Relaxed crystal structures

Li8PtO6 (R-3), relaxed in r2SCAN+rVV10:
{"group": "R-3", "cell": {"a": 5.378, "c": 14.895}, "sites": [["Pt", "3a", 0, 0, 0], ["Li", "6c", 0, 0, 0.3421], ["Li", "18f", 0.2986, -0.0173, 0.2157], ["O", "18f", 0.3053, -0.012, 0.0803]]}

CaPt(BO3)2 (R-3), relaxed in r2SCAN+rVV10:
{"group": "R-3", "cell": {"a": 4.786, "c": 15.912}, "sites": [["Ca", "3a", 0, 0, 0], ["Pt", "3b", 0, 0, 0.5], ["B", "6c", 0, 0, 0.2353], ["O", "18f", 0.273, -0.0261, 0.24]]}

BaPt(BO3)2 (R-3), relaxed in r2SCAN+rVV10:
{"group": "R-3", "cell": {"a": 4.908, "c": 17.809}, "sites": [["Ba", "3a", 0, 0, 0], ["Pt", "3b", 0, 0, 0.5], ["B", "6c", 0, 0, 0.2254], ["O", "18f", 0.2534, -0.0466, 0.2316]]}

CaLa2PtO6 (P21/c), relaxed in r2SCAN+rVV10:
{"group": "P2_1/n", "cell": {"a": 5.67, "b": 5.92, "c": 8.134, "beta": 89.5}, "sites": [["La", "4e", 0.5166, 0.5574, 0.2492], ["Ca", "2b", 0.5, 0, 0], ["Pt", "2c", 0, 0.5, 0], ["O", "4e", 0.1802, 0.2147, -0.0594], ["O", "4e", 0.2892, 0.6872, -0.0526], ["O", "4e", 0.3923, -0.04, 0.2657]]}

Y2MgPtO6 (P21/c), no spin, relaxed in r2SCAN+rVV10:
{"group": "P2_1/n", "cell": {"a": 5.288, "b": 5.657, "c": 7.615, "beta": 89.51}, "sites": [["Y", "4e", 0.5215, 0.5734, 0.2495], ["Mg", "2b", 0.5, 0, 0], ["Pt", "2c", 0, 0.5, 0], ["O", "4e", 0.1846, 0.1963, -0.0594], ["O", "4e", 0.3109, 0.6936, -0.0586], ["O", "4e", 0.3805, -0.0455, 0.252]]}

Mg6PtO8 (Fm-3m), relaxed in r2SCAN+rVV10:
{"group": "Fm-3m", "cell": {"a": 8.43}, "sites": [["Pt", "4a", 0, 0, 0], ["Mg", "24d", 0, 0.25, 0.25], ["O", "8c", 0.25, 0.25, 0.25], ["O", "24e", 0.2398, 0, 0]]}

Ca6PtO8 (Fm-3m), no spin, relaxed in r2SCAN+rVV10:
{"group": "Fm-3m", "cell": {"a": 9.413}, "sites": [["Pt", "4a", 0, 0, 0], ["Ca", "24d", 0, 0.25, 0.25], ["O", "8c", 0.25, 0.25, 0.25], ["O", "24e", 0.2211, 0, 0]]}
